Relaxed structures: Re(0001) on N-ended TaN(11−21) (ε-TaN structure)

The metal film is strained to fit the substrate, and the learned potential PET-MAD placed it. DFT then relaxed the substrate's upper half and the film's two nearest planes, with the rest of the film rigid.

The substrate's slab alone (45 N and 45 Ta atoms), relaxed in r2SCAN+rVV10:
90
Lattice="6.792 5.886 0 -4.2553 11.7721 0 0 0 27.932" pbc="T T F"
Ta 0.936 1.137 5.503
N -0.17 2.947 5.5
Ta -0.413 5.121 5.502
Ta 5.533 5.121 5.502
N -2.049 6.472 5.503
N 3.898 6.472 5.503
Ta 1.781 7.023 5.503
N 0.675 8.833 5.5
Ta 0.432 11.007 5.502
N -1.203 12.358 5.503
Ta 2.627 12.909 5.503
N 1.521 14.719 5.5
N 1.604 5.009 5.946
N -3.497 10.895 5.946
N 2.45 10.895 5.946
Ta -1.084 8.114 6.273
Ta 4.863 8.114 6.273
Ta -0.238 13.999 6.273
Ta 0.992 3.452 7.27
Ta 3.235 5.393 7.268
Ta 1.837 9.338 7.27
Ta -1.865 11.279 7.268
Ta 4.081 11.279 7.268
Ta 2.683 15.224 7.27
N 1.209 1.311 7.514
N -0.623 4.874 7.514
N 5.324 4.874 7.514
N 2.055 7.197 7.514
N 0.223 10.76 7.514
N 2.9 13.083 7.514
N 3.093 3.297 7.776
N -2.008 9.183 7.776
N 3.938 9.183 7.776
Ta 0.267 6.555 8.24
Ta 6.213 6.555 8.24
Ta 1.113 12.441 8.24
Ta -1.282 3.767 9.216
Ta -2.701 7.691 9.216
Ta 3.246 7.691 9.216
Ta -0.437 9.653 9.216
Ta -1.855 13.577 9.216
Ta 0.409 15.539 9.216
N 0.802 3.241 9.424
N 3.469 5.553 9.424
N 1.648 9.127 9.424
N -1.631 11.439 9.424
N 4.315 11.439 9.424
N 2.493 15.014 9.424
N -0.616 7.573 9.768
N 5.33 7.573 9.768
N 0.229 13.459 9.768
Ta 1.689 4.901 10.213
Ta -3.411 10.787 10.213
Ta 2.536 10.787 10.214
Ta 0.166 2.102 11.133
Ta -1.258 6.027 11.138
Ta 4.691 6.025 11.137
Ta 1.013 7.989 11.135
Ta -0.41 11.911 11.137
Ta 1.856 13.876 11.134
N -1.09 3.916 11.336
N -0.243 9.8 11.338
N 0.6 15.685 11.338
N 3.077 7.454 11.391
N -2.027 13.337 11.388
N 3.92 13.341 11.386
N 0.795 5.961 11.771
N 6.741 5.961 11.773
N 1.64 11.848 11.772
Ta 3.082 3.231 12.164
Ta -2.018 9.122 12.156
Ta 3.94 9.112 12.18
Ta 0.098 4.234 13.123
Ta 2.483 6.072 13.052
Ta 0.953 10.117 13.136
Ta -2.613 11.962 13.053
Ta 3.329 11.964 13.053
Ta 1.797 15.999 13.133
N 4.512 5.827 13.295
N -1.436 5.851 13.297
N -0.59 11.716 13.297
N 2.091 4.211 13.562
Ta -0.071 7.304 13.617
Ta 5.859 7.297 13.61
N -3 10.1 13.56
N 2.947 10.105 13.566
Ta 0.763 13.186 13.615
N -1.026 3.177 14.266
N -0.095 9.049 14.328
N 0.735 14.936 14.324

The substrate's slab alone (45 N and 45 Ta atoms), relaxed in r2SCAN+rVV10:
90
Lattice="6.792 5.886 0 -4.2553 11.7721 0 0 0 27.932" pbc="T T F"
Ta 0.936 1.137 5.503
N -0.17 2.947 5.5
Ta -0.413 5.121 5.502
Ta 5.533 5.121 5.502
N -2.049 6.472 5.503
N 3.898 6.472 5.503
Ta 1.781 7.023 5.503
N 0.675 8.833 5.5
Ta 0.432 11.007 5.502
N -1.203 12.358 5.503
Ta 2.627 12.909 5.503
N 1.521 14.719 5.5
N 1.604 5.009 5.946
N -3.497 10.895 5.946
N 2.45 10.895 5.946
Ta -1.084 8.114 6.273
Ta 4.863 8.114 6.273
Ta -0.238 13.999 6.273
Ta 0.992 3.452 7.27
Ta 3.235 5.393 7.268
Ta 1.837 9.338 7.27
Ta -1.865 11.279 7.268
Ta 4.081 11.279 7.268
Ta 2.683 15.224 7.27
N 1.209 1.311 7.514
N -0.623 4.874 7.514
N 5.324 4.874 7.514
N 2.055 7.197 7.514
N 0.223 10.76 7.514
N 2.9 13.083 7.514
N 3.093 3.297 7.776
N -2.008 9.183 7.776
N 3.938 9.183 7.776
Ta 0.267 6.555 8.24
Ta 6.213 6.555 8.24
Ta 1.113 12.441 8.24
Ta -1.282 3.767 9.216
Ta -2.701 7.691 9.216
Ta 3.246 7.691 9.216
Ta -0.437 9.653 9.216
Ta -1.855 13.577 9.216
Ta 0.409 15.539 9.216
N 0.802 3.241 9.424
N 3.469 5.553 9.424
N 1.648 9.127 9.424
N -1.631 11.439 9.424
N 4.315 11.439 9.424
N 2.493 15.014 9.424
N -0.616 7.573 9.768
N 5.33 7.573 9.768
N 0.229 13.459 9.768
Ta 1.689 4.901 10.219
Ta -3.412 10.787 10.219
Ta 2.535 10.787 10.219
Ta 0.166 2.103 11.136
Ta -1.256 6.025 11.139
Ta 4.691 6.025 11.139
Ta 1.011 7.989 11.136
Ta -0.41 11.911 11.139
Ta 1.857 13.875 11.136
N -1.09 3.914 11.34
N -0.244 9.8 11.34
N 0.601 15.686 11.34
N 3.074 7.45 11.389
N -2.027 13.336 11.389
N 3.92 13.336 11.389
N 0.794 5.962 11.774
N 6.74 5.962 11.774
N 1.639 11.848 11.774
Ta 3.084 3.231 12.159
Ta -2.017 9.117 12.159
Ta 3.929 9.117 12.159
Ta 0.104 4.228 13.138
Ta 2.487 6.07 13.055
Ta 0.95 10.114 13.138
Ta -2.614 11.956 13.055
Ta 3.332 11.956 13.055
Ta 1.795 16 13.138
N -1.434 5.835 13.3
N 4.513 5.834 13.3
N -0.588 11.721 13.3
N 2.101 4.212 13.561
Ta -0.074 7.299 13.618
Ta 5.872 7.299 13.618
N -3 10.098 13.561
N 2.946 10.098 13.561
Ta 0.771 13.185 13.618
N -0.94 3.158 14.327
N -0.095 9.044 14.327
N 0.751 14.93 14.327

The strained film alone (64 Re atoms), relaxed in r2SCAN+rVV10:
64
Lattice="6.792 5.886 0 -4.2553 11.7721 0 0 0 27.932" pbc="T T F"
Re 1.377 1.455 16.686
Re -0.536 3.663 16.686
Re 2.119 4.03 16.686
Re 4.773 4.398 16.686
Re 0.206 6.238 16.686
Re 2.86 6.606 16.686
Re 5.515 6.973 16.686
Re -1.707 8.445 16.686
Re 0.948 8.813 16.686
Re 3.602 9.181 16.686
Re -3.62 10.652 16.686
Re -0.965 11.02 16.686
Re 1.689 11.388 16.686
Re 4.344 11.756 16.686
Re -0.224 13.595 16.686
Re 2.431 13.963 16.686
Re -0.103 2.103 18.784
Re 2.552 2.471 18.784
Re 0.639 4.678 18.784
Re 3.293 5.046 18.784
Re 5.948 5.414 18.784
Re -1.274 6.885 18.784
Re 1.38 7.253 18.784
Re 4.035 7.621 18.784
Re -3.187 9.092 18.784
Re -0.533 9.46 18.784
Re 2.122 9.828 18.784
Re 4.776 10.196 18.784
Re -2.445 11.668 18.784
Re 0.209 12.035 18.784
Re 2.863 12.403 18.784
Re 0.951 14.61 18.784
Re 1.34 1.417 21.048
Re -0.573 3.624 21.048
Re 2.082 3.992 21.048
Re 4.736 4.36 21.048
Re 0.169 6.199 21.048
Re 2.823 6.567 21.048
Re 5.478 6.935 21.048
Re -1.744 8.406 21.048
Re 0.91 8.774 21.048
Re 3.565 9.142 21.048
Re -3.657 10.614 21.048
Re -1.003 10.982 21.048
Re 1.652 11.349 21.048
Re 4.306 11.717 21.048
Re -0.261 13.557 21.048
Re 2.393 13.925 21.048
Re -0.183 2.03 23.273
Re 2.472 2.398 23.273
Re 0.559 4.605 23.273
Re 3.213 4.973 23.273
Re 5.868 5.341 23.273
Re -1.354 6.812 23.273
Re 1.301 7.18 23.273
Re 3.955 7.548 23.273
Re -0.612 9.387 23.273
Re 2.042 9.755 23.273
Re 4.697 10.123 23.273
Re -2.525 11.595 23.273
Re 0.129 11.963 23.273
Re 2.784 12.33 23.273
Re 0.871 14.538 23.273
Re 3.525 14.906 23.273
